Relaxed structures from a DFT study of interstitial H in amorphous In-Zn oxide (In:Zn = 1:3)

They can include metastable forms and reference structures, such as a clean host or a free molecule. Learned potentials proposed many of the starting structures, and made any amorphous part.

A periodic cell (HIn18O81Zn54, charge -1), relaxed in r2SCAN:
154
Lattice="12.3963 0 0 0 12.3963 0 0 0 12.3963" pbc="T T T"
Zn 5.542 1.985 0.11
O 2.591 4.533 0.157
In 10.138 6.81 0.181
O 1.77 7.251 0.206
O 10.437 2.136 0.285
O 11.117 8.741 0.253
O 1.589 1.485 0.371
Zn 7.245 4.46 0.408
Zn 5.168 11.301 0.425
O 9.095 5.037 0.607
Zn 3.337 8.193 0.942
Zn 7.139 8.794 0.881
Zn 0.667 5.699 1.018
O 1.23 10.252 1.141
Zn 12.277 2.052 1.227
Zn 8.699 2.202 1.177
O 4.673 6.677 1.239
O 4.645 0.661 1.372
O 5.684 3.708 1.352
Zn 12.216 11.531 1.416
O 8.731 8.048 1.564
O 6.547 10.475 1.563
O 12.077 3.874 1.848
In 3.814 4.725 1.791
In 8.438 11.197 1.837
Zn 2.771 0.96 1.861
O 11.388 6.549 2.018
Zn 10.512 8.981 2.083
O 7.922 0.717 2.199
O 10.43 10.943 2.322
In 10.203 4.633 2.378
O 1.953 5.497 2.642
O 12.115 0.657 2.676
Zn 5.946 0.589 2.787
O 8.588 3.358 2.813
O 3.356 8.487 2.86
Zn 2.029 9.957 2.939
O 6.823 6.02 3.063
O 2.267 2.418 3.235
In 5.191 7.4 3.27
O 2.32 11.929 3.29
Zn 0.94 3.963 3.36
In 6.454 4.005 3.469
In 8.319 7.357 3.629
O 4.409 4.385 3.78
Zn 8.397 1.717 3.884
O 0.801 8.551 3.936
O 10.065 8.559 3.912
Zn 10.794 12.131 3.861
O 6.674 8.641 3.997
O 6.481 2.005 4.079
O 9.806 5.711 4.125
In 2.217 6.953 4.131
In 11.552 7.041 4.159
In 1.049 1.037 4.296
O 5.576 11.808 4.315
Zn 3.536 2.983 4.686
Zn 3.69 11.68 4.678
O 12.362 2.929 4.825
Zn 6.66 10.346 4.825
O 8.503 11.057 4.83
O 9.88 1.107 4.882
O 4.085 6.875 4.995
O 0.622 5.803 5.077
O 11.802 10.99 5.266
O 3.954 1.211 5.483
Zn 8.508 5.098 5.524
O 2.911 10.136 5.499
Zn 5.866 0.927 5.634
In 10.053 9.847 5.575
O 6.626 4.387 5.706
Zn 10.733 2.574 5.843
O 8.218 6.979 5.82
In 0.904 9.507 5.883
Zn 8.683 0.11 6.177
Zn 0.808 4.087 6.157
Zn 5.091 5.491 6.186
O 11.468 8.015 6.187
O 1.175 0.66 6.328
O 2.656 3.522 6.426
O 9.297 3.721 6.554
In 3.875 8.659 6.612
O 5.85 9.894 6.731
O 1.895 7.828 6.808
O 7.255 1.141 6.897
Zn 9.828 7.269 6.915
Zn 7.409 3.077 7.005
Zn 0.348 6.661 7.127
In 7.06 8.181 7.073
Zn 12.19 11.968 7.121
In 2.916 1.377 7.249
O 5.215 7.197 7.186
O 8.991 9.083 7.218
O 10.096 11.764 7.358
O 11.128 2.311 7.8
O 0.05 4.808 7.832
O 0.932 10.43 7.86
Zn 10.503 4.245 8.115
Zn 2.807 4.244 8.276
O 4.658 4.786 8.288
O 4.151 12.337 8.327
O 9.898 6.158 8.42
Zn 5.566 10.795 8.418
Zn 9.251 10.485 8.557
Zn 10.37 0.789 8.706
O 3.461 9.273 8.72
Zn 0.331 2.267 8.825
Zn 2.628 11.08 8.833
O 7.185 3.642 8.885
Zn 1.648 8.531 8.933
O 2.259 2.35 8.953
Zn 5.112 6.566 9.001
O 7.074 7.22 8.984
O 0.145 7.327 9.089
O 12.199 0.187 9.215
O 7.543 10.392 9.408
Zn 10.721 7.736 9.55
Zn 12.309 10.66 9.622
In 8.281 5.65 9.745
O 10.603 9.718 9.741
Zn 5.437 3.865 9.829
O 2.076 4.915 9.938
Zn 0.247 5.526 9.854
H 5.21 10.523 10.018
O 9.028 0.665 10.081
O 9.719 3.996 10.066
Zn 4.282 0.612 10.23
In 8.247 2.545 10.239
Zn 7.68 8.616 10.255
O 4.193 7.124 10.59
Zn 4.537 9.091 10.582
O 1.188 9.598 10.637
O 2.494 12.148 10.569
O 0.183 2.643 10.763
O 9.194 7.372 10.783
Zn 7.481 11.736 10.803
O 4.415 2.545 10.879
Zn 0.7 0.605 11.074
O 6.58 5.184 11.064
In 2.278 3.026 11.167
Zn 2.693 6.129 11.306
O 5.834 0.116 11.364
Zn 11.057 3.718 11.537
O 6.359 8.428 11.633
Zn 10.4 10.183 11.608
O 11.787 5.555 11.663
Zn 10.114 0.477 11.757
Zn 5.618 6.642 11.92
Zn 2.273 10.754 11.894
O 11.714 11.8 11.922
O 7.454 2.516 12.114
O 8.88 11.275 12.152
Zn 0.603 8.713 12.287
O 3.924 9.826 12.348

A periodic cell (HIn18O81Zn54, charge -1), relaxed in HSE06:
154
Lattice="12.3963 0 0 0 12.3963 0 0 0 12.3963" pbc="T T T"
O 3.951 9.862 0.033
Zn 5.546 2.015 0.089
O 2.665 4.527 0.108
In 10.123 6.824 0.219
O 1.784 7.264 0.184
O 10.46 2.142 0.259
O 11.143 8.732 0.262
O 1.593 1.522 0.38
Zn 7.266 4.453 0.41
Zn 5.171 11.39 0.383
O 9.104 5.046 0.647
Zn 0.645 5.742 1.021
Zn 3.337 8.175 0.97
O 1.255 10.24 1.146
Zn 8.738 2.242 1.177
Zn 12.281 2.072 1.254
O 5.699 3.719 1.349
O 4.673 6.637 1.267
Zn 6.97 8.867 1.309
O 4.661 0.714 1.356
Zn 12.244 11.525 1.418
O 8.744 8.06 1.572
O 6.588 10.742 1.563
In 8.533 11.273 1.7
In 3.811 4.688 1.767
Zn 2.789 0.995 1.866
O 12.045 3.881 1.893
O 11.372 6.557 2.047
Zn 10.504 8.964 2.101
O 8.019 0.744 2.195
O 10.452 10.924 2.32
In 10.194 4.653 2.416
O 1.969 5.501 2.574
Zn 6.019 0.463 2.74
O 12.111 0.651 2.684
O 8.599 3.371 2.834
O 3.354 8.437 2.881
Zn 2.058 9.951 2.962
O 2.247 2.453 3.241
O 6.834 5.964 3.165
In 5.159 7.252 3.293
O 2.312 11.957 3.277
Zn 0.91 4.021 3.393
In 6.431 3.947 3.459
O 6.646 8.694 3.495
In 8.325 7.346 3.601
O 4.402 4.389 3.745
Zn 8.409 1.72 3.885
O 0.786 8.519 3.948
O 10.054 8.543 3.944
Zn 10.803 12.114 3.869
O 6.479 1.957 4.025
In 2.201 6.931 4.072
O 9.78 5.735 4.156
In 11.546 7.03 4.178
In 1.045 1.07 4.279
O 5.55 11.766 4.308
Zn 3.524 2.999 4.682
Zn 6.628 10.254 4.701
Zn 3.664 11.686 4.673
O 12.342 2.912 4.849
O 9.859 1.061 4.905
O 8.444 10.977 4.89
O 0.636 5.732 4.96
O 4.047 6.857 5.023
O 11.765 10.933 5.275
O 2.873 10.08 5.4
O 3.942 1.216 5.48
Zn 8.418 5.131 5.511
Zn 5.859 0.907 5.585
In 10.019 9.824 5.589
O 6.592 4.343 5.714
Zn 10.697 2.562 5.839
O 8.085 7.049 5.791
In 0.887 9.478 5.874
Zn 8.646 0.053 6.189
Zn 0.786 4.092 6.162
O 11.454 7.927 6.19
O 1.164 0.629 6.292
Zn 5.129 5.475 6.291
O 2.642 3.526 6.424
O 9.284 3.763 6.529
In 3.849 8.592 6.51
O 5.83 9.827 6.625
Zn 9.759 7.226 6.841
O 1.862 7.815 6.834
O 7.241 1.143 6.857
Zn 7.433 3.058 7.013
Zn 12.166 11.948 7.093
In 2.872 1.392 7.214
Zn 0.309 6.67 7.187
O 5.232 7.211 7.207
In 7.067 8.233 7.227
O 9.022 9.048 7.247
O 10.082 11.741 7.375
O 11.116 2.33 7.795
O 0.035 4.824 7.827
O 0.881 10.415 7.836
Zn 10.486 4.264 8.099
Zn 2.809 4.239 8.274
O 4.652 4.819 8.313
Zn 5.185 10.656 8.288
O 4.059 12.344 8.303
O 9.851 6.175 8.392
O 3.489 9.392 8.523
Zn 9.288 10.442 8.594
Zn 10.372 0.79 8.672
Zn 0.315 2.261 8.833
O 2.254 2.354 8.931
O 7.2 3.647 8.894
Zn 1.675 8.568 8.871
Zn 2.519 11.116 8.858
Zn 5.092 6.608 9.029
O 0.164 7.335 9.128
O 7.047 7.255 9.098
O 12.208 0.198 9.21
Zn 10.717 7.722 9.531
O 7.647 10.27 9.514
Zn 12.313 10.671 9.633
Zn 5.458 3.88 9.83
In 8.282 5.664 9.756
O 10.656 9.691 9.761
O 2.1 4.943 9.933
Zn 0.277 5.551 9.897
O 9.034 0.712 10.047
H 5.321 10.413 9.967
O 9.722 4.026 10.073
Zn 4.275 0.636 10.187
In 8.266 2.574 10.252
Zn 7.71 8.59 10.468
O 4.245 7.196 10.641
O 1.257 9.616 10.596
O 2.497 12.164 10.594
Zn 7.486 11.733 10.727
O 0.206 2.668 10.758
O 9.232 7.325 10.804
Zn 4.748 9.104 10.798
O 4.414 2.555 10.852
Zn 0.721 0.63 11.094
In 2.288 3.042 11.146
O 6.596 5.19 11.078
O 5.84 0.127 11.283
Zn 2.745 6.143 11.31
Zn 11.066 3.736 11.544
Zn 10.431 10.17 11.616
Zn 10.168 0.5 11.687
O 11.799 5.562 11.7
O 6.435 8.433 11.911
Zn 2.304 10.747 11.902
O 11.752 11.801 11.916
Zn 5.674 6.646 11.976
O 7.472 2.521 12.114
O 8.941 11.322 12.072
Zn 0.622 8.73 12.25

A periodic cell (HIn18O81Zn54, charge -1), relaxed in r2SCAN:
154
Lattice="12.3963 0 0 0 12.3963 0 0 0 12.3963" pbc="T T T"
In 10.191 6.758 0.142
Zn 5.444 2.191 0.16
O 2.518 4.53 0.176
O 1.736 7.237 0.209
O 11.136 8.702 0.213
O 1.553 1.482 0.334
O 10.417 2.071 0.267
Zn 7.31 4.387 0.289
Zn 5.273 11.235 0.3
O 9.123 4.998 0.571
Zn 7.322 8.669 0.674
Zn 0.646 5.657 1.006
Zn 3.307 8.159 0.965
Zn 8.662 2.161 1.085
O 1.255 10.255 1.109
O 4.704 0.633 1.197
Zn 12.225 2.054 1.178
O 4.665 6.671 1.243
O 5.712 3.796 1.32
Zn 12.233 11.538 1.366
O 8.799 8.016 1.57
O 6.652 10.252 1.716
Zn 2.789 0.929 1.766
O 12.043 3.882 1.818
In 3.781 4.741 1.772
In 8.561 11.156 1.848
O 11.392 6.573 2.052
Zn 10.622 8.88 2.092
O 7.949 0.653 2.162
O 10.536 10.861 2.329
In 10.179 4.654 2.394
O 12.108 0.654 2.649
H 6.486 9.755 2.609
Zn 5.982 0.602 2.669
O 8.575 3.342 2.737
O 1.922 5.502 2.679
O 3.363 8.476 2.881
Zn 2.014 9.938 2.912
O 2.29 2.405 3.141
O 6.859 6.073 3.124
O 2.343 11.917 3.214
Zn 0.948 3.917 3.278
In 5.186 7.362 3.296
In 6.483 4.041 3.446
O 4.431 4.365 3.7
In 8.323 7.436 3.674
Zn 8.444 1.71 3.807
O 6.625 8.813 3.793
O 10.097 8.567 3.95
Zn 10.857 12.072 3.874
O 6.52 2.013 3.993
O 0.844 8.562 3.999
In 1.072 1.044 4.219
O 9.796 5.72 4.172
In 2.258 6.95 4.167
In 11.564 7.034 4.229
O 5.593 11.785 4.167
Zn 3.517 3.023 4.625
Zn 3.706 11.693 4.6
O 9.887 1.078 4.846
O 12.368 2.98 4.758
O 8.554 11.003 4.822
Zn 6.686 10.403 4.949
O 4.123 6.788 4.997
O 0.674 5.915 5.222
O 11.847 10.974 5.298
O 3.93 1.232 5.365
Zn 5.828 0.945 5.463
O 2.969 10.203 5.549
Zn 8.46 5.171 5.596
Zn 10.726 2.599 5.747
O 6.597 4.404 5.695
In 10.109 9.833 5.666
O 8.156 7.091 5.848
In 0.972 9.512 5.934
Zn 8.729 0.086 6.149
Zn 0.779 4.117 6.129
O 1.16 0.684 6.238
Zn 5.104 5.583 6.242
O 11.482 8.024 6.25
O 2.636 3.536 6.368
O 9.223 3.654 6.492
O 5.987 10.184 6.818
O 7.136 0.951 6.869
Zn 7.341 3.023 6.941
In 3.968 8.979 6.863
Zn 9.81 7.252 6.954
O 2.008 7.95 7.036
In 2.873 1.442 7.143
Zn 12.239 11.982 7.115
Zn 0.416 6.702 7.199
O 5.249 7.423 7.185
In 7.108 8.371 7.249
O 9.076 9.095 7.34
O 10.102 11.753 7.362
O 11.208 2.316 7.672
O 0.07 4.784 7.852
O 1.024 10.47 7.887
Zn 10.459 4.147 8.104
Zn 6.069 11.834 8.053
O 4.085 0.038 8.165
Zn 2.771 4.288 8.233
O 4.612 4.89 8.196
O 9.899 6.05 8.396
Zn 10.47 0.859 8.66
Zn 9.219 10.59 8.683
Zn 0.368 2.358 8.772
O 7.064 3.557 8.796
O 2.299 2.39 8.915
Zn 2.686 11.189 8.863
Zn 5.128 6.623 8.964
O 7.102 7.073 8.96
Zn 1.688 8.593 8.99
O 3.639 9.44 8.966
O 0.157 7.328 9.141
O 12.296 0.208 9.159
O 7.488 10.217 9.45
Zn 10.715 7.719 9.54
Zn 12.308 10.677 9.612
In 8.272 5.451 9.702
O 10.624 9.711 9.747
O 6.316 0.49 9.777
Zn 5.374 3.917 9.753
Zn 0.209 5.486 9.841
O 2.062 4.904 9.933
O 9.188 0.526 9.985
In 7.855 2.095 10.033
O 9.524 3.711 9.977
Zn 4.334 0.786 10.054
Zn 7.73 8.462 10.228
O 4.172 7.047 10.577
O 1.236 9.653 10.635
O 2.619 12.226 10.594
O 0.145 2.644 10.71
Zn 4.522 9.017 10.666
O 9.203 7.255 10.754
O 4.388 2.611 10.897
Zn 7.125 11.458 10.932
Zn 0.701 0.611 11.025
O 6.538 5.132 11.025
In 2.226 3.036 11.152
Zn 2.64 6.123 11.295
Zn 10.888 3.634 11.422
O 11.734 5.46 11.626
O 6.316 8.373 11.569
Zn 10.377 10.162 11.608
Zn 10.079 0.436 11.683
Zn 5.577 6.558 11.914
Zn 2.331 10.809 11.888
O 11.709 11.783 11.878
O 7.367 2.401 12.045
Zn 0.622 8.739 12.247
O 8.801 11.181 12.156
O 3.936 9.794 12.376

A periodic cell (HIn18O81Zn54, charge -1), relaxed in HSE06:
154
Lattice="12.3963 0 0 0 12.3963 0 0 0 12.3963" pbc="T T T"
O 3.917 9.779 0.002
In 10.186 6.752 0.137
Zn 5.442 2.206 0.164
O 2.562 4.521 0.176
O 1.739 7.23 0.212
O 11.128 8.687 0.215
Zn 5.261 11.263 0.241
O 1.551 1.497 0.347
O 10.421 2.07 0.262
Zn 7.317 4.395 0.269
O 9.131 5.002 0.578
Zn 7.309 8.668 0.698
Zn 0.636 5.676 1.024
Zn 3.307 8.149 0.985
Zn 8.667 2.183 1.077
O 1.239 10.243 1.125
O 4.689 0.668 1.216
Zn 12.216 2.053 1.195
O 5.722 3.823 1.308
O 4.68 6.677 1.259
Zn 12.216 11.526 1.374
O 8.79 7.971 1.569
In 8.568 11.198 1.746
Zn 2.786 0.942 1.786
O 12.025 3.884 1.835
In 3.792 4.761 1.775
O 6.712 10.239 1.757
O 7.959 0.662 2.146
O 11.388 6.574 2.062
Zn 10.579 8.869 2.089
O 10.497 10.851 2.321
In 10.175 4.669 2.394
H 6.568 9.745 2.643
Zn 5.99 0.582 2.66
O 12.092 0.635 2.666
O 8.582 3.355 2.732
O 1.928 5.5 2.677
O 3.362 8.461 2.902
Zn 2.015 9.933 2.918
O 2.26 2.393 3.163
O 6.848 6.067 3.155
O 2.332 11.914 3.231
Zn 0.94 3.917 3.28
In 5.188 7.366 3.315
In 6.473 4.035 3.429
O 4.428 4.308 3.67
In 8.32 7.423 3.678
Zn 8.449 1.719 3.788
O 6.632 8.792 3.816
Zn 10.828 12.045 3.881
O 6.527 2.016 3.964
O 10.088 8.548 3.955
O 0.852 8.552 4.02
In 1.051 1.04 4.219
O 9.795 5.724 4.166
In 2.256 6.942 4.165
In 11.563 7.034 4.23
O 5.589 11.782 4.168
Zn 3.497 3.01 4.631
Zn 3.7 11.697 4.612
O 9.875 1.075 4.842
O 12.364 2.978 4.768
Zn 6.691 10.408 4.945
O 8.564 10.985 4.876
O 4.116 6.723 4.965
O 0.672 5.915 5.203
O 11.834 10.94 5.305
Zn 5.83 0.96 5.429
O 3.931 1.228 5.384
Zn 8.443 5.158 5.571
O 2.974 10.198 5.567
O 6.592 4.388 5.684
In 10.108 9.803 5.667
Zn 10.722 2.588 5.751
O 8.143 7.082 5.847
In 0.984 9.506 5.937
Zn 0.773 4.123 6.132
Zn 8.742 0.076 6.162
O 1.159 0.668 6.224
Zn 5.105 5.577 6.243
O 11.471 8.003 6.244
O 2.624 3.524 6.375
O 9.228 3.665 6.493
O 7.136 0.961 6.835
O 5.987 10.181 6.82
Zn 7.352 3.027 6.946
Zn 9.791 7.238 6.939
In 3.968 9.014 6.903
O 2.01 7.959 7.038
In 2.854 1.435 7.138
Zn 12.241 11.966 7.11
Zn 0.411 6.712 7.2
O 5.236 7.445 7.164
In 7.103 8.371 7.236
O 9.069 9.083 7.331
O 10.115 11.759 7.379
O 11.226 2.332 7.671
O 0.072 4.801 7.85
O 1.024 10.464 7.886
Zn 6.061 11.872 8.025
Zn 10.456 4.156 8.105
O 4.062 0.041 8.16
Zn 2.778 4.272 8.243
O 4.611 4.896 8.198
O 9.895 6.065 8.4
Zn 10.492 0.866 8.65
Zn 9.227 10.575 8.678
Zn 0.375 2.351 8.789
O 7.076 3.563 8.8
O 2.307 2.381 8.909
Zn 5.126 6.632 8.947
O 7.099 7.078 8.94
Zn 2.683 11.195 8.888
Zn 1.677 8.601 8.989
O 3.635 9.447 8.983
O 0.158 7.329 9.148
O 12.316 0.214 9.16
O 7.5 10.215 9.441
Zn 10.711 7.718 9.536
Zn 12.311 10.685 9.611
O 6.328 0.534 9.719
In 8.277 5.468 9.698
O 10.636 9.708 9.739
Zn 5.387 3.923 9.753
Zn 0.222 5.494 9.844
O 2.065 4.894 9.945
O 9.208 0.591 9.972
Zn 4.344 0.793 10.044
In 7.851 2.107 10.035
O 9.523 3.743 9.979
Zn 7.719 8.461 10.222
O 4.175 7.05 10.571
O 1.224 9.652 10.642
O 2.621 12.223 10.616
O 0.163 2.653 10.719
Zn 4.525 9.02 10.693
O 9.2 7.253 10.757
O 4.384 2.615 10.892
Zn 7.053 11.449 10.906
Zn 0.718 0.619 11.037
O 6.549 5.148 11.013
In 2.232 3.043 11.162
Zn 2.655 6.114 11.305
Zn 10.887 3.641 11.421
O 11.734 5.468 11.633
O 6.328 8.358 11.579
Zn 10.406 10.157 11.599
Zn 10.099 0.443 11.655
Zn 5.571 6.562 11.908
Zn 2.323 10.787 11.895
O 11.726 11.787 11.88
O 7.368 2.416 12.037
O 8.841 11.197 12.101
Zn 0.62 8.731 12.258

A periodic cell (HIn18O81Zn54, charge -1), relaxed in r2SCAN:
154
Lattice="12.3963 0 0 0 12.3963 0 0 0 12.3963" pbc="T T T"
O 2.617 4.509 0.142
O 10.407 2.079 0.239
Zn 5.48 2.196 0.154
In 10.181 6.787 0.186
O 1.751 7.23 0.183
O 1.571 1.513 0.342
O 11.154 8.743 0.295
Zn 7.322 4.451 0.406
Zn 4.956 11.345 0.381
O 9.186 4.938 0.542
Zn 3.347 8.141 0.883
Zn 0.641 5.694 1.014
Zn 8.673 2.133 1.14
O 1.338 10.322 1.092
Zn 12.23 2.001 1.213
O 4.659 6.634 1.245
Zn 7.25 8.928 1.151
O 4.636 0.888 1.295
O 5.728 3.813 1.364
Zn 12.229 11.491 1.413
O 8.811 7.825 1.55
In 8.327 11.121 1.719
Zn 2.777 1.088 1.85
O 12.041 3.823 1.819
In 3.791 4.708 1.797
O 7.853 0.658 2.137
O 11.418 6.486 2.054
Zn 10.414 9.033 2.096
O 4.675 10.775 2.193
O 10.432 10.99 2.237
In 10.194 4.624 2.401
H 5.252 10.072 2.522
O 1.915 5.47 2.634
Zn 2.65 10.245 2.609
O 12.137 0.639 2.68
Zn 5.848 0.517 2.781
O 8.584 3.321 2.774
O 3.323 8.409 2.815
O 2.271 2.478 3.249
O 6.83 6.006 3.191
Zn 0.899 3.935 3.319
In 5.161 7.299 3.266
O 2.413 12.071 3.314
O 6.624 8.8 3.392
In 6.459 3.983 3.477
In 8.329 7.381 3.607
Zn 8.365 1.643 3.812
O 4.412 4.447 3.785
Zn 10.765 12.079 3.826
O 10.05 8.594 3.947
O 6.461 1.992 4.037
O 0.763 8.485 4.04
In 2.195 6.97 4.056
O 9.793 5.725 4.152
In 11.547 7.062 4.18
In 1.044 1.057 4.293
O 5.687 11.843 4.438
Zn 3.539 3.034 4.696
Zn 6.732 10.273 4.74
Zn 3.773 11.742 4.709
O 9.847 1.072 4.846
O 12.332 2.951 4.807
O 8.537 10.966 4.943
O 4.042 6.937 5.036
O 0.659 5.869 5.191
O 11.832 11.013 5.315
O 4.004 1.28 5.498
Zn 8.433 5.154 5.514
O 3.001 10.19 5.565
Zn 5.921 0.99 5.665
O 6.594 4.379 5.727
In 10.109 9.826 5.698
Zn 10.671 2.582 5.777
O 8.118 7.072 5.772
In 0.994 9.568 5.833
Zn 0.782 4.099 6.142
Zn 8.666 0.083 6.174
Zn 5.071 5.487 6.208
O 11.444 8.017 6.234
O 1.208 0.681 6.323
O 2.639 3.556 6.425
O 9.276 3.763 6.505
In 3.953 8.667 6.613
O 5.929 9.814 6.563
Zn 9.797 7.21 6.848
O 7.299 1.165 6.946
Zn 7.429 3.1 7.019
Zn 0.361 6.676 7.122
O 1.96 7.964 7.099
Zn 12.218 11.995 7.131
In 2.933 1.433 7.241
O 5.241 7.174 7.222
In 7.089 8.191 7.232
O 9.033 9.011 7.357
O 10.053 11.699 7.377
O 11.094 2.314 7.733
O 0.039 4.776 7.854
O 1.005 10.467 7.884
Zn 10.474 4.251 8.084
Zn 5.579 10.879 8.227
O 4.223 0.006 8.302
Zn 2.761 4.273 8.273
O 4.631 4.754 8.281
O 9.784 6.129 8.373
Zn 10.328 0.8 8.626
Zn 9.12 10.501 8.614
Zn 0.287 2.341 8.786
O 4.053 9.629 8.788
Zn 2.681 11.115 8.786
O 2.233 2.366 8.949
O 7.185 3.679 8.894
Zn 1.411 8.616 8.884
Zn 5.104 6.506 9.017
O 7.016 7.239 9.119
O 12.389 7.299 9.059
O 12.162 0.22 9.165
O 7.285 10.344 9.335
Zn 10.594 7.786 9.477
Zn 12.245 10.732 9.661
Zn 5.442 3.867 9.824
In 8.27 5.643 9.782
O 10.537 9.772 9.752
O 2.044 4.936 9.935
Zn 0.201 5.533 9.854
O 8.977 0.646 9.993
O 9.721 3.988 10.055
Zn 4.255 0.662 10.209
In 8.251 2.538 10.218
Zn 7.606 8.608 10.414
O 2.461 12.183 10.5
O 4.242 7.061 10.623
Zn 4.492 9.007 10.57
O 1.164 9.567 10.566
O 0.145 2.662 10.733
O 9.18 7.386 10.804
Zn 7.459 11.719 10.762
O 4.42 2.551 10.866
Zn 0.673 0.655 11.036
In 2.24 3.033 11.146
O 6.591 5.19 11.105
O 5.678 12.156 11.211
Zn 2.7 6.109 11.308
Zn 11.008 3.724 11.577
Zn 10.39 10.144 11.649
Zn 10.133 0.446 11.668
O 11.796 5.543 11.676
Zn 2.231 10.787 11.79
O 6.384 8.515 11.89
O 11.757 11.77 11.868
Zn 5.692 6.678 11.983
O 8.89 11.317 12.022
O 7.401 2.464 12.075
O 3.824 9.743 12.18
Zn 0.635 8.738 12.315

A periodic cell (HIn18O81Zn54, charge -1), relaxed in HSE06:
154
Lattice="12.3963 0 0 0 12.3963 0 0 0 12.3963" pbc="T T T"
O 2.675 4.495 0.136
O 10.41 2.083 0.242
Zn 5.471 2.217 0.157
In 10.173 6.787 0.188
O 1.754 7.229 0.176
O 11.144 8.734 0.291
O 1.571 1.528 0.352
Zn 7.323 4.46 0.401
Zn 4.965 11.348 0.368
O 9.188 4.95 0.554
Zn 3.343 8.139 0.889
Zn 0.626 5.726 1.03
Zn 8.674 2.145 1.143
O 1.337 10.315 1.093
Zn 12.228 2.007 1.236
Zn 7.263 8.929 1.151
O 4.643 0.893 1.293
O 4.672 6.647 1.255
O 5.727 3.833 1.367
Zn 12.226 11.481 1.418
O 8.806 7.804 1.559
In 8.339 11.13 1.701
O 12.023 3.829 1.846
In 3.801 4.735 1.801
Zn 2.786 1.099 1.856
O 7.875 0.656 2.134
O 11.409 6.496 2.063
Zn 10.397 9.018 2.098
O 4.688 10.773 2.18
O 10.433 10.975 2.24
In 10.186 4.637 2.401
H 5.27 10.083 2.514
O 1.924 5.481 2.622
Zn 2.665 10.258 2.595
O 12.144 0.627 2.696
Zn 5.863 0.513 2.773
O 8.581 3.338 2.77
O 3.319 8.411 2.818
O 6.811 6.008 3.226
O 2.258 2.481 3.259
Zn 0.895 3.95 3.328
In 5.157 7.316 3.272
O 2.42 12.079 3.321
O 6.623 8.791 3.403
In 6.44 3.985 3.47
In 8.319 7.374 3.608
Zn 8.369 1.66 3.8
O 4.403 4.434 3.776
Zn 10.766 12.066 3.833
O 6.461 2.001 4.014
In 2.192 6.971 4.049
O 10.042 8.57 3.95
O 9.784 5.726 4.144
O 0.758 8.467 4.064
In 11.543 7.052 4.186
In 1.049 1.066 4.29
O 5.684 11.844 4.433
Zn 3.527 3.031 4.701
Zn 6.735 10.28 4.74
Zn 3.77 11.747 4.724
O 9.843 1.072 4.837
O 12.338 2.941 4.821
O 4.033 6.94 5.022
O 8.548 10.949 4.957
O 0.662 5.852 5.158
O 11.818 10.973 5.329
O 4 1.281 5.512
Zn 8.416 5.139 5.489
Zn 5.921 1.004 5.641
O 3.002 10.181 5.571
O 6.588 4.363 5.723
In 10.104 9.792 5.686
Zn 10.673 2.571 5.785
O 8.101 7.06 5.77
In 1.005 9.568 5.829
Zn 0.782 4.101 6.148
Zn 8.683 0.075 6.172
Zn 5.081 5.492 6.201
O 11.421 7.976 6.226
O 1.21 0.66 6.307
O 2.634 3.545 6.436
O 9.282 3.774 6.502
In 3.945 8.662 6.61
O 5.923 9.799 6.563
Zn 9.771 7.192 6.843
O 7.305 1.169 6.913
Zn 7.446 3.098 7.029
Zn 0.351 6.678 7.113
O 1.952 7.968 7.082
Zn 12.214 11.981 7.129
In 2.916 1.426 7.234
O 5.231 7.179 7.212
In 7.082 8.185 7.217
O 9.023 9.005 7.338
O 10.058 11.711 7.391
O 11.097 2.321 7.743
O 0.034 4.793 7.846
O 1.001 10.46 7.882
Zn 10.474 4.259 8.08
Zn 5.569 10.867 8.224
O 4.205 0.005 8.294
Zn 2.775 4.251 8.289
O 4.635 4.756 8.294
O 9.776 6.135 8.384
Zn 10.331 0.804 8.633
Zn 9.128 10.486 8.598
Zn 0.288 2.323 8.804
O 4.043 9.625 8.785
Zn 2.679 11.116 8.791
O 2.238 2.352 8.947
O 7.197 3.667 8.908
Zn 1.391 8.619 8.87
Zn 5.113 6.508 9.01
O 7.023 7.239 9.097
O 12.386 7.3 9.063
O 12.166 0.223 9.169
O 7.293 10.35 9.329
Zn 10.591 7.785 9.481
Zn 12.242 10.736 9.664
Zn 5.453 3.861 9.824
In 8.274 5.655 9.785
O 10.536 9.77 9.754
O 2.041 4.923 9.947
Zn 0.21 5.541 9.856
O 8.979 0.684 10.002
O 9.72 4.005 10.066
Zn 4.25 0.661 10.203
In 8.265 2.564 10.243
Zn 7.6 8.605 10.401
O 2.458 12.178 10.509
O 4.242 7.059 10.617
Zn 4.476 9.002 10.57
O 1.158 9.565 10.563
O 0.16 2.665 10.743
Zn 7.468 11.73 10.748
O 9.177 7.38 10.81
O 4.415 2.55 10.861
Zn 0.685 0.659 11.05
O 6.605 5.207 11.1
In 2.243 3.038 11.155
O 5.682 12.156 11.194
Zn 2.714 6.093 11.317
Zn 11.015 3.731 11.582
Zn 10.144 0.451 11.665
O 11.794 5.553 11.686
Zn 10.393 10.147 11.65
Zn 2.225 10.769 11.784
O 6.393 8.522 11.885
O 11.763 11.773 11.871
Zn 5.69 6.695 11.976
O 8.899 11.329 12.013
O 7.401 2.482 12.08
O 3.823 9.743 12.18
Zn 0.629 8.734 12.312
